Relaxed structures from a DFT study of atomic I adsorbed on α-cristobalite SiO2(101) with 4.9 single silanols per nm²

They can include metastable forms and reference structures, such as a clean host or a free molecule. Learned potentials proposed many of the starting structures, and made any amorphous part.

A slab (H16IO64Si32, net moment 1 μB), relaxed in r2SCAN+rVV10 with the first 40 atoms held:
113
Lattice="12.8567 0 0 -2.0524 12.6918 0 0 0 25" pbc="T T F"
H 7.08 2.814 5
H 3.353 5.987 5
H -0.375 9.16 5
H 8.755 12.333 5
H 1.73 0.184 5.474
H 10.859 3.357 5.474
H 7.132 6.53 5.474
H 3.405 9.703 5.474
O 5.86 1.102 6.332
O 2.133 4.275 6.332
O 11.262 7.448 6.332
O 7.535 10.621 6.332
Si 6.589 2.542 6.355
Si 2.862 5.715 6.355
Si -0.866 8.888 6.355
Si 8.264 12.061 6.355
Si 2.254 0.294 6.843
O 9.267 0.518 6.773
Si 11.383 3.467 6.843
O 5.539 3.691 6.773
Si 7.656 6.64 6.843
O 1.812 6.864 6.773
Si 3.929 9.813 6.843
O 10.941 10.037 6.773
O 0 2.816 6.898
O 9.129 5.989 6.898
O 5.402 9.162 6.898
O 1.675 12.335 6.898
Si 5.232 0.017 7.345
O 2.383 1.84 7.29
Si 1.505 3.19 7.345
O 11.512 5.013 7.29
Si 10.634 6.363 7.345
O 7.785 8.186 7.29
Si 6.907 9.536 7.345
O 4.058 11.358 7.29
O 7.806 2.577 7.414
O 4.078 5.75 7.414
O 0.351 8.923 7.414
O 9.48 12.096 7.414
Si 5.38 4.894 7.849
Si 9.103 1.718 7.851
O 10.407 2.671 7.865
O 6.68 5.851 7.862
Si 1.651 8.064 7.851
O 2.951 9.022 7.863
Si 10.78 11.238 7.853
O -0.775 12.193 7.864
O 5.232 0.656 8.829
O 1.525 3.813 8.832
O 10.657 7.009 8.823
O 6.932 10.189 8.818
O 8.881 1.144 9.344
O 5.21 4.319 9.346
O 1.469 7.473 9.344
O 10.596 10.659 9.351
O 9.228 5.34 10.249
O 5.444 8.548 10.219
Si 4.57 0.456 10.284
O 0.036 2.202 10.285
Si 0.856 3.598 10.282
Si 9.993 6.766 10.269
Si 6.247 9.953 10.253
O 1.714 11.739 10.292
O 3.585 1.684 10.629
O -0.142 4.831 10.59
O 8.965 7.968 10.602
O 5.237 11.168 10.584
Si 9.383 1.341 10.871
Si 5.694 4.564 10.872
Si 1.946 7.703 10.875
Si 11.055 10.875 10.89
O 10.849 0.703 11.06
O 7.156 3.94 11.141
O 3.417 7.098 11.14
O 5.821 6.136 11.214
O 2.064 9.28 11.203
O -0.332 10.261 11.152
O 9.522 2.904 11.252
O -1.679 12.443 11.254
O 5.744 0.462 11.399
Si 12.378 1.117 11.377
O 2.012 3.625 11.412
Si 8.709 4.293 11.381
O 11.154 6.802 11.396
Si 4.962 7.494 11.36
O 7.402 9.956 11.386
Si 1.215 10.639 11.372
Si -0.377 5.942 11.747
Si 8.726 9.096 11.742
Si 5.006 12.277 11.742
O 8.338 0.57 11.841
Si 3.363 2.816 11.777
O 4.629 3.822 11.829
O 0.89 6.944 11.838
O 9.995 10.094 11.829
O 12.557 1.783 12.848
O 8.946 4.959 12.849
O 5.198 8.171 12.824
O 1.444 11.238 12.878
O 3.089 2.169 13.234
H 9.854 4.92 13.181
O -0.725 5.215 13.161
H 6.105 8.126 13.159
O 8.365 8.386 13.163
H 2.354 11.283 13.203
O 4.637 11.543 13.15
H 5.034 10.683 13.326
H -0.271 4.39 13.365
H 8.795 7.55 13.372
H 0.259 1.3 13.472
H 3.789 1.684 13.674
I -0.593 11.814 14.823

A slab (H16IO64Si32, net moment 1 μB), relaxed in r2SCAN+rVV10 with the first 40 atoms held:
113
Lattice="12.8567 0 0 -2.0524 12.6918 0 0 0 25" pbc="T T F"
H 7.08 2.814 5
H 3.353 5.987 5
H -0.375 9.16 5
H 8.755 12.333 5
H 1.73 0.184 5.474
H 10.859 3.357 5.474
H 7.132 6.53 5.474
H 3.405 9.703 5.474
O 5.86 1.102 6.332
O 2.133 4.275 6.332
O 11.262 7.448 6.332
O 7.535 10.621 6.332
Si 6.589 2.542 6.355
Si 2.862 5.715 6.355
Si -0.866 8.888 6.355
Si 8.264 12.061 6.355
Si 2.254 0.294 6.843
O 9.267 0.518 6.773
Si 11.383 3.467 6.843
O 5.539 3.691 6.773
Si 7.656 6.64 6.843
O 1.812 6.864 6.773
Si 3.929 9.813 6.843
O 10.941 10.037 6.773
O 0 2.816 6.898
O 9.129 5.989 6.898
O 5.402 9.162 6.898
O 1.675 12.335 6.898
Si 5.232 0.017 7.345
O 2.383 1.84 7.29
Si 1.505 3.19 7.345
O 11.512 5.013 7.29
Si 10.634 6.363 7.345
O 7.785 8.186 7.29
Si 6.907 9.536 7.345
O 4.058 11.358 7.29
O 7.806 2.577 7.414
O 4.078 5.75 7.414
O 0.351 8.923 7.414
O 9.48 12.096 7.414
Si 5.381 4.894 7.849
Si 9.101 1.718 7.851
O 10.408 2.669 7.865
O 6.68 5.851 7.862
Si 1.651 8.064 7.851
O 2.951 9.022 7.863
Si 10.779 11.237 7.852
O -0.775 12.193 7.865
O 5.222 0.659 8.827
O 1.53 3.804 8.838
O 10.663 7.009 8.822
O 6.94 10.189 8.817
O 8.868 1.147 9.344
O 5.214 4.322 9.348
O 1.468 7.478 9.347
O 10.588 10.655 9.348
O 9.262 5.311 10.24
O 5.461 8.535 10.208
Si 4.58 0.45 10.291
O 0.053 2.19 10.3
Si 0.88 3.584 10.296
Si 10.007 6.748 10.267
Si 6.259 9.942 10.252
O 1.729 11.728 10.298
O -0.121 4.813 10.611
O 8.966 7.935 10.606
O 5.247 11.149 10.588
O 3.582 1.662 10.656
Si 9.38 1.325 10.869
Si 5.705 4.562 10.873
Si 1.955 7.699 10.876
Si 11.053 10.852 10.886
O 10.849 0.676 11.024
O 7.17 3.938 11.127
O 3.427 7.093 11.125
O -0.329 10.243 11.134
O 5.835 6.134 11.222
O 2.07 9.275 11.218
O 9.528 2.883 11.269
O -1.686 12.418 11.27
O 5.767 0.452 11.385
Si 12.37 1.095 11.361
O 2.03 3.595 11.429
Si 8.723 4.279 11.378
O 11.171 6.794 11.39
Si 4.972 7.49 11.353
O 7.417 9.938 11.383
Si 1.213 10.629 11.368
Si 8.731 9.066 11.744
Si 5.014 12.259 11.748
O 8.353 0.544 11.846
Si 3.396 2.8 11.808
O 4.64 3.827 11.828
Si -0.362 5.936 11.752
O 0.906 6.937 11.842
O 10.005 10.061 11.83
O 12.552 1.771 12.832
O 8.956 4.964 12.838
O 5.194 8.181 12.813
O 1.395 11.233 12.881
H 9.863 4.932 13.173
O -0.716 5.225 13.174
H 6.095 8.131 13.163
O 8.373 8.355 13.164
H 2.292 11.413 13.198
O 4.642 11.522 13.151
O 3.332 2.184 13.295
H 8.753 7.487 13.337
H 4.983 10.632 13.295
H -0.262 4.402 13.383
H 2.64 1.56 13.538
H -0.124 1.161 13.558
I -0.505 11.957 14.811

A slab (H16IO64Si32, net moment 1 μB), relaxed in r2SCAN+rVV10 with the first 40 atoms held:
113
Lattice="12.8567 0 0 -2.0524 12.6918 0 0 0 25" pbc="T T F"
H 7.08 2.814 5
H 3.353 5.987 5
H -0.375 9.16 5
H 8.755 12.333 5
H 1.73 0.184 5.474
H 10.859 3.357 5.474
H 7.132 6.53 5.474
H 3.405 9.703 5.474
O 5.86 1.102 6.332
O 2.133 4.275 6.332
O 11.262 7.448 6.332
O 7.535 10.621 6.332
Si 6.589 2.542 6.355
Si 2.862 5.715 6.355
Si -0.866 8.888 6.355
Si 8.264 12.061 6.355
Si 2.254 0.294 6.843
O 9.267 0.518 6.773
Si 11.383 3.467 6.843
O 5.539 3.691 6.773
Si 7.656 6.64 6.843
O 1.812 6.864 6.773
Si 3.929 9.813 6.843
O 10.941 10.037 6.773
O 0 2.816 6.898
O 9.129 5.989 6.898
O 5.402 9.162 6.898
O 1.675 12.335 6.898
Si 5.232 0.017 7.345
O 2.383 1.84 7.29
Si 1.505 3.19 7.345
O 11.512 5.013 7.29
Si 10.634 6.363 7.345
O 7.785 8.186 7.29
Si 6.907 9.536 7.345
O 4.058 11.358 7.29
O 7.806 2.577 7.414
O 4.078 5.75 7.414
O 0.351 8.923 7.414
O 9.48 12.096 7.414
Si 1.653 8.066 7.849
Si 9.105 1.718 7.853
O 10.407 2.674 7.864
Si 5.375 4.891 7.851
O 6.68 5.844 7.864
O 2.953 9.024 7.862
Si 10.78 11.237 7.851
O -0.777 12.195 7.863
O 5.257 0.669 8.819
O 1.505 3.829 8.829
O 10.653 6.986 8.833
O 6.929 10.181 8.823
O 5.153 4.318 9.345
O 1.482 7.492 9.347
O 10.598 10.646 9.344
O 8.922 1.139 9.351
O 5.498 8.513 10.248
O 1.716 11.721 10.219
Si 4.572 0.433 10.253
O 0.037 2.22 10.29
Si 0.842 3.629 10.283
O 9.163 5.376 10.286
Si 9.984 6.771 10.282
Si 6.264 9.94 10.268
O 3.562 1.649 10.582
O -0.143 4.856 10.628
O 8.987 8.005 10.59
O 5.237 11.141 10.6
Si 9.379 1.357 10.891
Si 5.654 4.515 10.872
Si 1.965 7.736 10.874
Si 11.074 10.876 10.875
O 7.12 3.877 11.062
O 3.427 7.114 11.143
O -0.313 10.27 11.14
O 10.849 0.743 11.156
O 2.091 9.309 11.217
O -1.664 12.454 11.201
O 9.501 2.924 11.254
O 5.792 6.078 11.252
O 5.726 0.435 11.387
Si 12.397 1.12 11.371
O 2.015 3.633 11.4
Si 8.649 4.29 11.378
O 11.141 6.797 11.412
Si 4.98 7.467 11.382
O 7.424 9.975 11.396
Si 1.233 10.667 11.36
Si 3.33 2.757 11.741
Si 8.75 9.116 11.747
Si 4.998 12.268 11.742
O 8.318 0.575 11.829
O 4.608 3.744 11.84
Si -0.366 5.987 11.776
O 0.899 6.993 11.829
O 10.018 10.118 11.837
O 8.826 4.955 12.849
O 5.217 8.135 12.849
O 1.467 11.346 12.823
O -0.226 1.72 12.876
O 2.963 2.021 13.149
H 0.686 1.76 13.199
O -0.642 5.335 13.232
H 6.125 8.095 13.182
O 8.403 8.388 13.161
H 2.373 11.301 13.161
O 4.638 11.555 13.161
H 3.358 1.159 13.32
H 8.859 7.564 13.366
H 5.065 10.716 13.364
H 9.397 4.48 13.469
H 0.052 4.833 13.663
I 10.601 2.272 14.82

A slab (H16IO64Si32, net moment 1 μB), relaxed in r2SCAN+rVV10 with the first 40 atoms held:
113
Lattice="12.8567 0 0 -2.0524 12.6918 0 0 0 25" pbc="T T F"
H 7.08 2.81 5
H 3.35 5.99 5
H -0.38 9.16 5
H 8.76 12.33 5
H 1.73 0.18 5.47
H 10.86 3.36 5.47
H 7.13 6.53 5.47
H 3.4 9.7 5.47
O 5.86 1.1 6.33
O 2.13 4.28 6.33
O 11.26 7.45 6.33
O 7.54 10.62 6.33
Si 6.59 2.54 6.36
Si 2.86 5.72 6.36
Si -0.87 8.89 6.36
Si 8.26 12.06 6.36
Si 2.25 0.29 6.84
O 9.27 0.52 6.77
Si 11.38 3.47 6.84
O 5.54 3.69 6.77
Si 7.66 6.64 6.84
O 1.81 6.86 6.77
Si 3.93 9.81 6.84
O 10.94 10.04 6.77
O 0 2.82 6.9
O 9.13 5.99 6.9
O 5.4 9.16 6.9
O 1.68 12.34 6.9
Si 5.23 0.02 7.34
O 2.38 1.84 7.29
Si 1.5 3.19 7.34
O 11.51 5.01 7.29
Si 10.63 6.36 7.34
O 7.78 8.19 7.29
Si 6.91 9.54 7.34
O 4.06 11.36 7.29
O 7.81 2.58 7.41
O 4.08 5.75 7.41
O 0.35 8.92 7.41
O 9.48 12.1 7.41
Si 9.109 1.721 7.848
Si 5.38 4.891 7.847
Si 1.649 8.062 7.85
O 10.408 2.678 7.86
O 6.681 5.848 7.859
O 2.951 9.018 7.859
Si 10.774 11.238 7.85
O -0.775 12.186 7.863
O 5.253 0.644 8.829
O 1.527 3.836 8.819
O 10.658 7.013 8.814
O 6.909 10.183 8.822
O 8.938 1.145 9.345
O 5.198 4.301 9.34
O 1.467 7.483 9.347
O 10.55 10.665 9.342
O 0.095 2.168 10.246
O 9.171 5.375 10.218
Si 9.975 6.78 10.25
Si 4.583 0.429 10.277
Si 0.862 3.594 10.264
O 5.444 8.568 10.28
Si 6.246 9.978 10.276
O 1.708 11.726 10.281
O 3.586 1.662 10.588
O -0.165 4.796 10.597
O 8.966 7.995 10.579
O 5.259 11.203 10.625
Si 9.42 1.39 10.872
Si 5.673 4.533 10.872
Si 1.925 7.704 10.886
Si 11.055 10.861 10.869
O 10.882 0.768 11.142
O 7.142 3.927 11.14
O 3.397 7.094 11.15
O -0.335 10.224 11.053
O 9.545 2.963 11.214
O 5.792 6.111 11.196
O 2.046 9.272 11.245
O -1.662 12.425 11.249
O 5.738 0.453 11.409
Si 12.435 1.122 11.38
O 2.022 3.63 11.393
Si 8.688 4.322 11.359
O 11.13 6.784 11.383
Si 4.945 7.47 11.364
O 7.419 9.982 11.393
Si 1.193 10.638 11.371
Si 3.349 2.773 11.743
Si -0.403 5.924 11.738
Si 8.733 9.104 11.737
O 8.353 0.647 11.827
O 4.615 3.777 11.834
O 0.866 6.921 11.826
O 10.011 10.089 11.839
Si 5.035 12.333 11.773
O -0.184 1.788 12.847
O 8.925 5 12.822
O 1.369 11.298 12.845
O 5.18 8.074 12.867
O 8.361 8.368 13.144
H 0.723 1.749 13.179
O 3.003 2.046 13.159
H 9.831 4.955 13.158
O -0.762 5.212 13.159
H 6.092 8.109 13.191
O 4.758 11.683 13.229
H 8.759 7.509 13.319
H 3.462 1.225 13.366
H -0.334 4.375 13.363
H 1.943 10.823 13.461
H 5.446 11.172 13.658
I 3.151 8.616 14.813
